Relaxed structures from a DFT study of an adatom of C on free-standing monolayer 2H-WSe2

They can include metastable forms and reference structures, such as a clean host or a free molecule. Learned potentials proposed many of the starting structures, and made any amorphous part.

A slab (CSe72W36, charge +2), relaxed in HSE06:
109
Lattice="19.7233 0 0 -9.8616 17.0809 0 0 0 19" pbc="T T F"
Se 0 1.924 7.702
Se 16.429 1.902 7.75
Se 9.862 13.277 7.75
Se -8.195 16.119 7.702
Se 8.195 16.119 7.702
Se 3.295 1.902 7.75
Se 6.579 1.898 7.756
Se 9.862 1.896 7.756
Se 13.145 1.898 7.756
Se -1.647 4.726 7.77
Se 1.647 4.725 7.77
Se 4.933 4.748 7.756
Se 8.219 4.745 7.751
Se 11.504 4.745 7.751
Se 14.791 4.748 7.755
Se -3.286 7.587 7.763
Se 0 7.579 7.769
Se 3.287 7.587 7.763
Se 6.573 7.592 7.756
Se 9.862 7.59 7.751
Se 13.15 7.592 7.755
Se -4.934 10.441 7.763
Se -1.645 10.437 7.766
Se 1.645 10.437 7.766
Se 4.934 10.441 7.763
Se 8.216 10.434 7.755
Se 11.508 10.434 7.755
Se -6.592 13.291 7.77
Se -3.298 13.291 7.77
Se 0 13.287 7.767
Se 3.298 13.291 7.769
Se 6.593 13.291 7.769
Se -4.945 16.144 7.77
Se -1.647 16.133 7.764
Se 1.648 16.133 7.764
Se 4.946 16.144 7.77
W 0 0 9.258
W 3.256 0.033 9.424
W 6.57 0.008 9.427
W 9.862 0.002 9.424
W 13.153 0.008 9.426
W 16.467 0.033 9.424
W 1.657 2.803 9.424
W 4.936 2.85 9.421
W 8.22 2.85 9.418
W 11.504 2.85 9.418
W 14.787 2.85 9.42
W 18.067 2.803 9.424
W 0 5.671 9.429
W 3.292 5.686 9.426
W 6.578 5.693 9.418
W 9.862 5.693 9.415
W 13.145 5.693 9.418
W 16.431 5.686 9.426
W -1.644 8.534 9.427
W 1.645 8.534 9.428
W 4.933 8.539 9.424
W 8.22 8.537 9.418
W 11.503 8.537 9.417
W 14.79 8.539 9.423
W -3.293 11.389 9.428
W 0 11.387 9.428
W 3.293 11.389 9.428
W 6.584 11.387 9.426
W 9.862 11.381 9.42
W 13.14 11.387 9.426
W -4.95 14.245 9.429
W -1.648 14.238 9.428
W 1.649 14.238 9.428
W 4.95 14.245 9.429
W 8.262 14.244 9.424
W 11.461 14.244 9.424
Se 3.313 1.913 11.1
Se 6.583 1.905 11.087
Se 9.862 1.902 11.084
Se 13.141 1.905 11.086
Se 16.41 1.913 11.099
Se -1.649 4.725 11.086
Se 1.649 4.725 11.086
Se 4.942 4.748 11.086
Se 8.222 4.747 11.082
Se 11.502 4.747 11.081
Se 14.782 4.748 11.086
Se -3.29 7.587 11.088
Se 0 7.58 11.088
Se 3.29 7.588 11.088
Se 6.578 7.589 11.083
Se 9.862 7.587 11.081
Se 13.145 7.589 11.083
Se -4.935 10.438 11.088
Se -1.645 10.437 11.089
Se 1.646 10.437 11.089
Se 4.936 10.438 11.088
Se 8.221 10.427 11.086
Se 11.503 10.427 11.086
Se -6.594 13.29 11.086
Se -3.296 13.29 11.088
Se 0 13.287 11.089
Se 3.297 13.29 11.088
Se 6.594 13.29 11.085
Se 9.862 13.255 11.099
Se -4.945 16.146 11.086
Se -1.645 16.136 11.089
Se 1.646 16.136 11.088
Se 4.945 16.146 11.086
Se 0 1.95 11.227
Se -8.172 16.105 11.227
Se 8.173 16.105 11.226
C 0 0 11.298

A slab (CSe72W36, charge +1, net moment 1 μB), relaxed in HSE06:
109
Lattice="19.7233 0 0 -9.8616 17.0809 0 0 0 19" pbc="T T F"
Se -8.145 16.087 7.649
Se 8.145 16.087 7.648
Se 0 1.969 7.655
Se 3.287 1.914 7.772
Se 6.576 1.9 7.782
Se 9.862 1.898 7.785
Se 13.147 1.9 7.781
Se 16.436 1.914 7.771
Se -1.643 4.734 7.795
Se 1.644 4.734 7.796
Se 8.217 4.745 7.784
Se 11.506 4.745 7.784
Se 4.929 4.751 7.783
Se 14.794 4.752 7.783
Se -3.284 7.589 7.794
Se 0 7.586 7.797
Se 3.284 7.589 7.795
Se 6.57 7.59 7.787
Se 9.862 7.587 7.783
Se 13.153 7.59 7.787
Se -4.93 10.437 7.79
Se -1.644 10.438 7.795
Se 1.644 10.438 7.795
Se 4.931 10.437 7.79
Se 8.212 10.426 7.778
Se 11.511 10.426 7.778
Se -6.582 13.278 7.775
Se -3.293 13.288 7.791
Se 0 13.286 7.792
Se 3.293 13.288 7.791
Se 6.583 13.278 7.774
Se 9.862 13.258 7.753
Se -4.93 16.142 7.775
Se -1.644 16.133 7.789
Se 1.644 16.134 7.789
Se 4.93 16.142 7.774
W 0 0 9.097
W 3.265 0.022 9.416
W 6.568 0.005 9.446
W 13.155 0.005 9.445
W 16.458 0.023 9.414
W -1.616 2.808 9.442
W 1.616 2.808 9.442
W 8.218 2.848 9.447
W 11.506 2.848 9.446
W 4.931 2.854 9.442
W 14.792 2.854 9.441
W 6.574 5.692 9.449
W 9.862 5.692 9.447
W 13.15 5.692 9.448
W 8.219 8.536 9.446
W 11.505 8.536 9.446
W 6.582 11.389 9.446
W 9.862 11.375 9.434
W 13.142 11.388 9.446
W -4.95 14.246 9.44
W 4.951 14.246 9.439
W 8.258 14.237 9.41
W 11.466 14.237 9.411
W 9.862 0.003 9.45
W 0 5.68 9.455
W 3.289 5.687 9.454
W 16.435 5.687 9.454
W -4.931 8.54 9.453
W -1.643 8.538 9.457
W 1.643 8.538 9.458
W 4.931 8.54 9.454
W -3.292 11.39 9.453
W 0 11.389 9.456
W 3.293 11.39 9.453
W -1.647 14.238 9.452
W 1.648 14.238 9.452
C 0.002 0.089 11.135
Se 3.291 1.9 11.096
Se 6.573 1.902 11.108
Se 9.862 1.901 11.11
Se 13.151 1.902 11.107
Se 16.432 1.9 11.096
Se -1.642 4.721 11.108
Se 1.642 4.721 11.108
Se 4.934 4.743 11.114
Se 8.219 4.744 11.11
Se 11.505 4.744 11.11
Se 14.79 4.743 11.113
Se -3.287 7.588 11.117
Se 0 7.583 11.118
Se 3.288 7.588 11.117
Se 6.576 7.59 11.112
Se 9.862 7.588 11.11
Se 13.147 7.589 11.112
Se -4.938 10.443 11.112
Se -1.646 10.441 11.116
Se 1.647 10.441 11.117
Se 4.938 10.444 11.112
Se 8.221 10.433 11.106
Se 11.502 10.433 11.106
Se -6.604 13.305 11.094
Se -3.303 13.296 11.107
Se 0 13.291 11.114
Se 3.304 13.296 11.107
Se 6.605 13.305 11.093
Se 9.862 13.267 11.089
Se -4.957 16.146 11.095
Se -1.649 16.136 11.111
Se 1.65 16.136 11.111
Se 4.957 16.146 11.094
Se -8.209 16.131 11.205
Se 8.211 16.132 11.2
Se 0 1.991 11.352

A slab (CSe72W36, net moment 2 μB), relaxed in HSE06:
109
Lattice="19.7233 0 0 -9.8616 17.0809 0 0 0 19" pbc="T T F"
Se 0 2.046 7.674
Se -8.091 16.058 7.675
Se 8.092 16.059 7.676
Se 3.304 1.908 7.846
Se 16.419 1.908 7.846
Se 9.862 13.266 7.846
Se 6.584 1.897 7.872
Se 9.862 1.895 7.884
Se 13.14 1.897 7.872
Se 8.219 4.745 7.882
Se 11.504 4.745 7.882
Se -1.654 4.757 7.859
Se 1.654 4.757 7.858
Se 4.935 4.754 7.872
Se 14.789 4.754 7.872
Se -3.287 7.595 7.885
Se 0 7.594 7.883
Se 3.288 7.595 7.885
Se 6.572 7.593 7.884
Se 9.862 7.59 7.882
Se 13.152 7.593 7.884
Se -4.928 10.437 7.885
Se -1.642 10.439 7.889
Se 1.643 10.439 7.89
Se 4.928 10.437 7.885
Se 8.212 10.431 7.872
Se 11.511 10.431 7.872
Se -6.569 13.27 7.858
Se -3.285 13.284 7.883
Se 0 13.284 7.89
Se 3.286 13.284 7.884
Se 6.57 13.27 7.859
Se -4.915 16.135 7.858
Se -1.64 16.13 7.885
Se 1.641 16.13 7.885
Se 4.916 16.135 7.859
W 0.002 0.002 9
W 3.263 -0.001 9.485
W 6.571 0.002 9.537
W 9.862 0 9.548
W 13.153 0.002 9.538
W 16.461 -0.001 9.486
W -1.63 2.826 9.485
W 1.63 2.826 9.485
W 8.218 2.846 9.542
W 11.506 2.846 9.542
W 4.937 2.85 9.523
W 14.787 2.85 9.523
W 0 5.68 9.526
W 3.287 5.689 9.537
W 6.574 5.694 9.542
W 9.862 5.694 9.544
W 13.15 5.694 9.542
W 16.437 5.689 9.538
W -4.93 8.541 9.548
W -1.643 8.538 9.548
W 1.644 8.538 9.548
W 4.931 8.541 9.548
W 8.218 8.541 9.542
W 11.506 8.541 9.542
W -3.289 11.389 9.548
W 3.29 11.389 9.548
W 6.579 11.39 9.538
W 9.862 11.38 9.523
W 13.145 11.39 9.538
W -4.943 14.241 9.526
W -1.646 14.235 9.548
W 1.646 14.235 9.548
W 4.944 14.241 9.527
W -8.229 14.255 9.485
W 8.23 14.255 9.486
W 0 11.387 9.552
C 0.001 0 11.062
Se 3.277 1.892 11.154
Se 6.567 1.899 11.198
Se 9.862 1.899 11.206
Se 13.157 1.9 11.198
Se 16.447 1.892 11.154
Se -1.636 4.708 11.179
Se 1.637 4.707 11.179
Se 4.928 4.737 11.198
Se 8.217 4.744 11.204
Se 11.507 4.744 11.204
Se 14.795 4.737 11.198
Se -3.285 7.583 11.206
Se 0 7.572 11.201
Se 3.286 7.583 11.206
Se 6.576 7.591 11.206
Se 9.862 7.593 11.204
Se 13.148 7.591 11.206
Se -4.937 10.444 11.206
Se -1.646 10.437 11.211
Se 1.646 10.437 11.211
Se 4.938 10.444 11.206
Se 8.224 10.444 11.198
Se 11.5 10.444 11.198
Se -6.603 13.31 11.179
Se -3.304 13.295 11.201
Se 0 13.288 11.211
Se 3.304 13.295 11.201
Se 6.604 13.31 11.179
Se 9.862 13.297 11.155
Se -4.966 16.145 11.179
Se -1.652 16.135 11.206
Se 1.652 16.135 11.206
Se 4.967 16.145 11.179
Se 0 1.917 11.325
Se -8.201 16.122 11.325
Se 8.202 16.122 11.326

A slab (CSe72W36), relaxed in HSE06:
109
Lattice="19.7233 0 0 -9.8616 17.0809 0 0 0 19" pbc="T T F"
Se -0.002 1.974 7.514
Se -8.17 16.09 7.626
Se 8.17 16.091 7.628
Se 3.257 1.912 7.747
Se 16.466 1.912 7.748
Se 4.926 4.752 7.747
Se 14.798 4.752 7.748
Se 8.213 10.426 7.749
Se 11.511 10.426 7.749
Se -6.587 13.28 7.741
Se 6.587 13.281 7.741
Se 9.862 13.257 7.724
Se -4.937 16.141 7.732
Se 4.938 16.142 7.733
Se 6.561 1.902 7.75
Se 9.862 1.899 7.752
Se 13.162 1.902 7.751
Se -1.638 4.708 7.789
Se 1.639 4.708 7.789
Se 8.215 4.744 7.755
Se 11.509 4.744 7.755
Se -3.281 7.589 7.761
Se 0 7.584 7.76
Se 3.281 7.589 7.76
Se 6.569 7.589 7.759
Se 9.862 7.586 7.754
Se 13.155 7.589 7.76
Se -4.932 10.438 7.759
Se -1.644 10.437 7.764
Se 1.644 10.437 7.763
Se 4.933 10.438 7.759
Se -3.293 13.288 7.755
Se 0.001 13.287 7.756
Se 3.294 13.289 7.755
Se -1.646 16.136 7.753
Se 1.647 16.136 7.754
W 0.002 0.103 9.065
W 3.255 0.001 9.371
W 6.559 0.002 9.407
W 9.862 0.004 9.414
W 13.165 0.002 9.409
W 16.469 0.002 9.373
W -1.511 2.747 9.413
W 1.509 2.746 9.412
W 8.213 2.844 9.412
W 11.51 2.845 9.413
W 4.921 2.867 9.407
W 14.802 2.867 9.409
W 0 5.691 9.424
W 3.302 5.693 9.422
W 6.569 5.689 9.417
W 9.862 5.69 9.416
W 13.155 5.689 9.418
W 16.422 5.692 9.423
W -4.926 8.541 9.423
W -1.639 8.536 9.425
W 1.64 8.536 9.425
W 4.927 8.541 9.422
W 8.218 8.535 9.416
W 11.505 8.535 9.417
W -3.293 11.392 9.419
W 0 11.392 9.421
W 3.293 11.392 9.419
W 6.582 11.391 9.415
W 9.862 11.373 9.405
W 13.142 11.391 9.415
W -4.949 14.249 9.401
W -1.647 14.238 9.414
W 1.648 14.238 9.415
W 4.95 14.249 9.402
W 8.258 14.237 9.377
W 11.466 14.237 9.377
C 0.001 0.18 11.112
Se 3.26 1.891 11.051
Se 6.557 1.9 11.068
Se 9.861 1.899 11.074
Se 13.166 1.9 11.069
Se 16.462 1.892 11.053
Se -1.635 4.701 11.059
Se 1.636 4.7 11.057
Se 4.929 4.741 11.086
Se 8.216 4.74 11.076
Se 11.507 4.74 11.076
Se 14.794 4.742 11.087
Se -3.283 7.589 11.088
Se 0 7.584 11.09
Se 3.284 7.589 11.088
Se 6.573 7.588 11.079
Se 9.862 7.586 11.079
Se 13.15 7.588 11.079
Se -4.937 10.446 11.08
Se -1.646 10.443 11.08
Se 1.646 10.443 11.08
Se 4.937 10.446 11.079
Se 8.22 10.434 11.075
Se 11.504 10.434 11.075
Se -6.603 13.312 11.059
Se -3.304 13.299 11.069
Se 0 13.294 11.077
Se 3.305 13.299 11.07
Se 6.604 13.312 11.06
Se 9.862 13.269 11.057
Se -4.967 16.147 11.056
Se -1.653 16.138 11.071
Se 1.653 16.138 11.072
Se 4.968 16.147 11.057
Se -8.236 16.151 11.149
Se 8.237 16.151 11.15
Se -0.001 2.033 11.486

A slab (CSe72W36, net moment 2 μB), relaxed in HSE06:
109
Lattice="19.7233 0 0 -9.8616 17.0809 0 0 0 19" pbc="T T F"
Se 9.862 1.895 7.634
Se 4.919 4.714 7.647
Se 8.212 4.723 7.614
Se 11.512 4.723 7.614
Se 14.805 4.715 7.647
Se -3.282 7.587 7.599
Se 0 7.583 7.627
Se 3.283 7.587 7.599
Se 6.569 7.565 7.585
Se 9.862 7.563 7.579
Se 13.155 7.565 7.585
Se -4.919 10.431 7.573
Se -1.639 10.445 7.587
Se 1.64 10.445 7.587
Se 4.92 10.431 7.573
Se 8.212 10.416 7.562
Se 11.511 10.416 7.562
Se -6.55 13.27 7.583
Se -3.283 13.3 7.599
Se 0 13.301 7.602
Se 3.284 13.3 7.599
Se 6.551 13.27 7.583
Se 9.862 13.272 7.584
Se -8.184 16.119 7.643
Se -1.65 16.146 7.629
Se 1.651 16.146 7.629
Se 8.185 16.119 7.644
Se 3.226 1.918 7.742
Se 6.55 1.896 7.655
Se 13.173 1.896 7.655
Se 16.497 1.918 7.741
Se -1.634 4.736 7.694
Se 1.634 4.736 7.695
Se -4.948 16.156 7.659
Se 4.949 16.156 7.66
Se 0 1.868 7.941
W 4.936 8.543 9.244
W 8.217 8.525 9.233
W 11.506 8.526 9.233
W 14.788 8.543 9.243
W -3.285 11.39 9.246
W 3.286 11.39 9.246
W 6.568 11.364 9.232
W 9.862 11.355 9.223
W 13.156 11.364 9.231
W 6.579 -0.001 9.311
W 13.145 -0.001 9.311
W 4.928 2.84 9.343
W 8.215 2.842 9.296
W 11.508 2.842 9.296
W 14.795 2.84 9.343
W -3.301 5.73 9.298
W 0 5.734 9.341
W 3.301 5.73 9.298
W 6.578 5.69 9.275
W 9.862 5.683 9.262
W 13.146 5.69 9.275
W -1.649 8.562 9.263
W 1.65 8.562 9.263
W 0 11.396 9.253
W -8.185 14.179 9.258
W -4.926 14.218 9.273
W -1.643 14.236 9.272
W 1.644 14.236 9.272
W 4.927 14.218 9.274
W 8.186 14.178 9.258
W 0 17.077 9.293
W 9.862 16.858 9.392
W -6.578 17.063 9.363
W 6.579 17.064 9.364
W -1.671 2.953 9.464
W 1.671 2.953 9.465
Se 8.225 4.753 10.939
Se 11.499 4.753 10.939
Se -3.307 7.646 10.931
Se 3.307 7.646 10.931
Se 6.582 7.603 10.911
Se 9.862 7.593 10.903
Se 13.142 7.603 10.911
Se 0 7.667 10.948
Se -4.932 10.436 10.902
Se 4.933 10.436 10.903
Se 8.22 10.418 10.89
Se 11.504 10.418 10.889
Se -1.647 10.46 10.917
Se 1.647 10.46 10.917
Se -6.557 13.227 10.92
Se 6.557 13.227 10.921
Se 9.862 13.224 10.898
Se -3.282 13.27 10.926
Se 0 13.28 10.927
Se 3.282 13.27 10.926
Se 3.308 1.89 11.045
Se 6.593 1.893 10.98
Se 9.862 1.895 10.955
Se 13.131 1.893 10.98
Se 16.415 1.89 11.045
Se 4.951 4.771 10.965
Se 14.773 4.771 10.965
Se -1.704 4.917 11.033
Se 1.705 4.917 11.033
Se -8.145 15.978 11.004
Se 8.147 15.978 11.003
Se -4.904 16.094 10.974
Se -1.635 16.117 10.955
Se 1.635 16.117 10.955
Se 4.905 16.094 10.974
C 0.001 0.781 11.123
Se -0.001 2.544 11.438

A slab (CSe72W36, charge -1, net moment 1 μB), relaxed in r2SCAN+rVV10:
109
Lattice="19.7951 0 0 -9.8975 17.143 0 0 0 19" pbc="T T F"
Se 0 2.02 7.471
Se -8.182 16.142 7.663
Se 8.183 16.143 7.664
Se 3.28 1.917 7.82
Se 6.594 1.899 7.829
Se 9.898 1.9 7.839
Se 13.202 1.899 7.829
Se 16.516 1.917 7.82
Se 4.954 4.768 7.823
Se 8.248 4.758 7.84
Se 11.548 4.758 7.84
Se 14.842 4.768 7.823
Se -3.295 7.62 7.834
Se 0.001 7.606 7.833
Se 3.296 7.62 7.833
Se 6.595 7.619 7.842
Se 9.898 7.616 7.838
Se 13.201 7.619 7.842
Se -4.949 10.476 7.842
Se -1.649 10.473 7.846
Se 1.65 10.473 7.846
Se 4.95 10.477 7.842
Se 8.243 10.471 7.832
Se 11.553 10.471 7.832
Se -6.605 13.331 7.822
Se -3.303 13.335 7.84
Se 0.001 13.332 7.842
Se 3.304 13.335 7.839
Se 6.607 13.332 7.822
Se 9.898 13.317 7.81
Se -4.955 16.199 7.818
Se -1.651 16.189 7.841
Se 1.652 16.189 7.841
Se 4.956 16.199 7.818
Se -1.659 4.72 7.857
Se 1.66 4.719 7.858
W 0.002 0.128 9.023
W -1.478 2.717 9.448
W 1.478 2.715 9.449
W -6.657 17.123 9.449
W 6.658 17.124 9.449
W 6.586 -0.001 9.496
W 13.21 -0.001 9.496
W 8.243 2.848 9.501
W 11.553 2.848 9.501
W 4.96 2.879 9.485
W 14.836 2.879 9.485
W 0.001 5.699 9.486
W 3.328 5.719 9.498
W 6.595 5.71 9.501
W 9.898 5.712 9.503
W 13.202 5.71 9.502
W 16.468 5.719 9.498
W -4.941 8.572 9.507
W -1.644 8.56 9.505
W 1.646 8.56 9.505
W 4.942 8.572 9.506
W 8.249 8.571 9.502
W 11.547 8.571 9.502
W -6.603 11.435 9.499
W -3.303 11.431 9.506
W 0.001 11.429 9.507
W 3.304 11.431 9.505
W 6.604 11.436 9.499
W 9.898 11.421 9.489
W -4.964 14.298 9.488
W -1.652 14.285 9.505
W 1.653 14.285 9.505
W 4.966 14.299 9.488
W 8.276 14.313 9.46
W 11.521 14.312 9.46
W 0.001 17.14 9.505
C 0 0.09 11.097
Se 3.255 1.903 11.107
Se 16.541 1.904 11.106
Se -1.641 4.684 11.11
Se 1.642 4.684 11.109
Se 9.898 13.335 11.133
Se -6.628 13.364 11.146
Se 6.629 13.364 11.146
Se -4.999 16.209 11.141
Se 5 16.21 11.141
Se 6.58 1.901 11.16
Se 9.898 1.903 11.166
Se 13.216 1.901 11.16
Se 4.948 4.755 11.169
Se 8.247 4.756 11.164
Se 11.55 4.756 11.164
Se 14.848 4.755 11.169
Se -3.292 7.612 11.175
Se 0.001 7.588 11.166
Se 3.293 7.612 11.175
Se 6.598 7.617 11.165
Se 9.898 7.617 11.167
Se 13.199 7.617 11.166
Se -4.954 10.482 11.168
Se -1.65 10.471 11.167
Se 1.652 10.472 11.167
Se 4.955 10.482 11.168
Se 8.251 10.48 11.162
Se 11.545 10.48 11.163
Se -3.317 13.344 11.162
Se 0.001 13.335 11.17
Se 3.318 13.344 11.161
Se -1.66 16.192 11.165
Se 1.661 16.192 11.165
Se -8.255 16.188 11.297
Se 8.255 16.189 11.298
Se 0 1.96 11.529

A slab (CSe72W36, charge -1, net moment 1 μB), relaxed in r2SCAN+rVV10:
109
Lattice="19.7951 0 0 -9.8975 17.143 0 0 0 19" pbc="T T F"
Se 11.552 4.746 7.65
Se -3.293 7.616 7.635
Se 3.294 7.615 7.637
Se 6.591 7.601 7.626
Se 9.897 7.6 7.621
Se 13.204 7.602 7.624
Se -4.935 10.471 7.616
Se -1.643 10.482 7.628
Se 1.647 10.482 7.629
Se 4.938 10.471 7.619
Se 8.238 10.462 7.598
Se 11.557 10.462 7.596
Se -6.567 13.317 7.599
Se -3.289 13.345 7.633
Se 0.002 13.346 7.643
Se 3.293 13.346 7.636
Se 6.57 13.319 7.602
Se 9.897 13.331 7.602
Se -8.202 16.184 7.619
Se 8.206 16.186 7.622
Se 3.259 1.922 7.725
Se 6.581 1.903 7.679
Se 9.897 1.902 7.67
Se 13.214 1.902 7.678
Se 16.535 1.921 7.723
Se 4.937 4.742 7.67
Se 8.242 4.746 7.651
Se 14.857 4.743 7.667
Se -1.642 4.753 7.687
Se 1.643 4.75 7.691
Se 0.001 7.611 7.656
Se -4.96 16.213 7.68
Se -1.654 16.203 7.663
Se 1.657 16.203 7.664
Se 4.964 16.213 7.682
Se -0.001 1.865 7.87
W 9.898 11.406 9.249
W 6.6 0.001 9.34
W 13.197 0.001 9.341
W 8.243 2.855 9.331
W 11.552 2.856 9.33
W -3.303 5.737 9.322
W 0 5.73 9.348
W 3.303 5.736 9.325
W 6.598 5.714 9.312
W 9.898 5.709 9.303
W 13.197 5.714 9.31
W -4.949 8.574 9.288
W -1.653 8.587 9.302
W 1.655 8.587 9.303
W 4.95 8.574 9.291
W 8.245 8.567 9.277
W 11.551 8.567 9.275
W -6.593 11.419 9.27
W -3.294 11.433 9.29
W 0.001 11.434 9.299
W 3.297 11.433 9.292
W 6.595 11.421 9.273
W -8.196 14.264 9.254
W -4.947 14.268 9.299
W -1.648 14.288 9.313
W 1.651 14.288 9.314
W 4.951 14.269 9.302
W 8.198 14.267 9.257
W 9.902 16.946 9.328
W 0.001 17.139 9.331
W 16.523 0 9.368
W -1.663 2.926 9.427
W 1.659 2.923 9.43
W 4.943 2.854 9.356
W 14.851 2.855 9.354
W -6.622 17.14 9.366
Se 9.898 7.628 10.946
Se -4.953 10.48 10.947
Se 4.955 10.481 10.95
Se 8.256 10.476 10.93
Se 11.542 10.475 10.929
Se 9.899 13.312 10.898
Se 3.303 1.901 11.047
Se 6.603 1.903 11.009
Se 9.898 1.905 10.992
Se 13.192 1.904 11.008
Se 16.49 1.905 11.047
Se 4.957 4.781 10.995
Se 8.251 4.772 10.98
Se 11.545 4.772 10.978
Se 14.838 4.782 10.993
Se -1.682 4.861 11.037
Se 1.68 4.859 11.039
Se 6.605 7.632 10.957
Se 13.192 7.632 10.955
Se -3.309 7.652 10.97
Se 0 7.66 10.977
Se 3.31 7.652 10.972
Se -1.652 10.49 10.963
Se 1.653 10.49 10.964
Se -6.598 13.312 10.953
Se -3.301 13.325 10.967
Se 0.001 13.329 10.973
Se 3.303 13.326 10.969
Se 6.602 13.315 10.957
Se -8.25 16.133 11.028
Se 8.26 16.146 11.036
Se -4.948 16.163 10.993
Se -1.647 16.18 10.994
Se 1.649 16.181 10.995
Se 4.952 16.165 10.995
C -0.001 0.509 11.397
Se -0.007 2.37 11.404

A slab (CSe72W36, charge -1, net moment 3 μB), relaxed in r2SCAN+rVV10:
109
Lattice="19.7951 0 0 -9.8975 17.143 0 0 0 19" pbc="T T F"
Se 0.011 1.902 6.907
Se 3.302 1.905 6.916
Se 6.599 1.903 6.916
Se 9.896 1.905 6.917
Se 13.187 1.902 6.908
Se -1.647 4.771 6.909
Se 1.651 4.761 6.918
Se 4.95 4.762 6.916
Se 8.248 4.762 6.916
Se 11.547 4.761 6.918
Se 14.844 4.771 6.909
Se -3.299 7.618 6.92
Se 0.002 7.622 6.917
Se 3.3 7.62 6.915
Se 6.599 7.619 6.917
Se 9.898 7.62 6.915
Se 13.195 7.622 6.918
Se -4.948 10.477 6.917
Se -1.649 10.477 6.917
Se 1.65 10.477 6.917
Se 4.95 10.477 6.915
Se 8.248 10.477 6.915
Se 11.548 10.477 6.917
Se -6.598 13.334 6.916
Se -3.299 13.333 6.919
Se 0 13.334 6.916
Se 3.297 13.332 6.917
Se 6.599 13.333 6.918
Se 9.9 13.332 6.917
Se -8.248 16.191 6.92
Se -4.947 16.19 6.917
Se -1.65 16.19 6.917
Se 1.65 16.191 6.921
Se 4.942 16.184 6.907
Se 8.255 16.184 6.907
Se 16.496 1.904 6.952
W 3.302 0 8.58
W 6.599 0 8.58
W 9.896 0 8.58
W 13.203 0.003 8.58
W 19.79 0.003 8.58
W -1.608 2.879 8.575
W 1.651 2.853 8.578
W 4.952 2.857 8.579
W 8.246 2.857 8.579
W 11.546 2.853 8.579
W 14.806 2.879 8.575
W -0.002 5.716 8.579
W 3.301 5.716 8.578
W 6.599 5.714 8.578
W 9.897 5.716 8.578
W 13.199 5.716 8.579
W 16.496 5.71 8.58
W -4.948 8.573 8.58
W -1.649 8.573 8.58
W 1.653 8.572 8.579
W 4.948 8.573 8.578
W 8.25 8.573 8.578
W 11.545 8.572 8.579
W -6.598 11.43 8.58
W -3.299 11.428 8.58
W 0 11.43 8.58
W 3.301 11.427 8.579
W 6.599 11.428 8.578
W 9.897 11.427 8.579
W -8.246 14.284 8.58
W -4.95 14.286 8.58
W -1.647 14.286 8.58
W 1.648 14.284 8.58
W 4.946 14.288 8.579
W 8.252 14.288 8.578
W 6.599 17.096 8.574
Se 0.01 1.904 10.25
Se 3.302 1.905 10.242
Se 6.599 1.904 10.242
Se 9.895 1.905 10.242
Se 16.497 1.904 10.18
Se -1.646 4.77 10.249
Se 1.651 4.762 10.239
Se 4.95 4.763 10.241
Se 8.248 4.763 10.241
Se 11.546 4.762 10.24
Se 14.844 4.77 10.249
Se -3.299 7.618 10.24
Se 0.003 7.621 10.241
Se 3.3 7.619 10.241
Se 6.599 7.619 10.239
Se 9.897 7.62 10.242
Se 13.195 7.621 10.241
Se -4.948 10.477 10.243
Se -1.649 10.477 10.243
Se 1.65 10.476 10.241
Se 4.95 10.476 10.242
Se 8.247 10.476 10.242
Se 11.547 10.476 10.241
Se -6.598 13.334 10.243
Se -3.299 13.333 10.241
Se 0 13.334 10.244
Se 3.298 13.332 10.241
Se 6.599 13.332 10.239
Se 9.899 13.332 10.241
Se -8.249 16.191 10.239
Se -4.948 16.191 10.243
Se -1.65 16.191 10.243
Se 1.651 16.191 10.24
Se 13.188 1.904 10.25
Se 4.945 16.184 10.25
Se 8.253 16.184 10.25
C 16.502 1.904 12.093
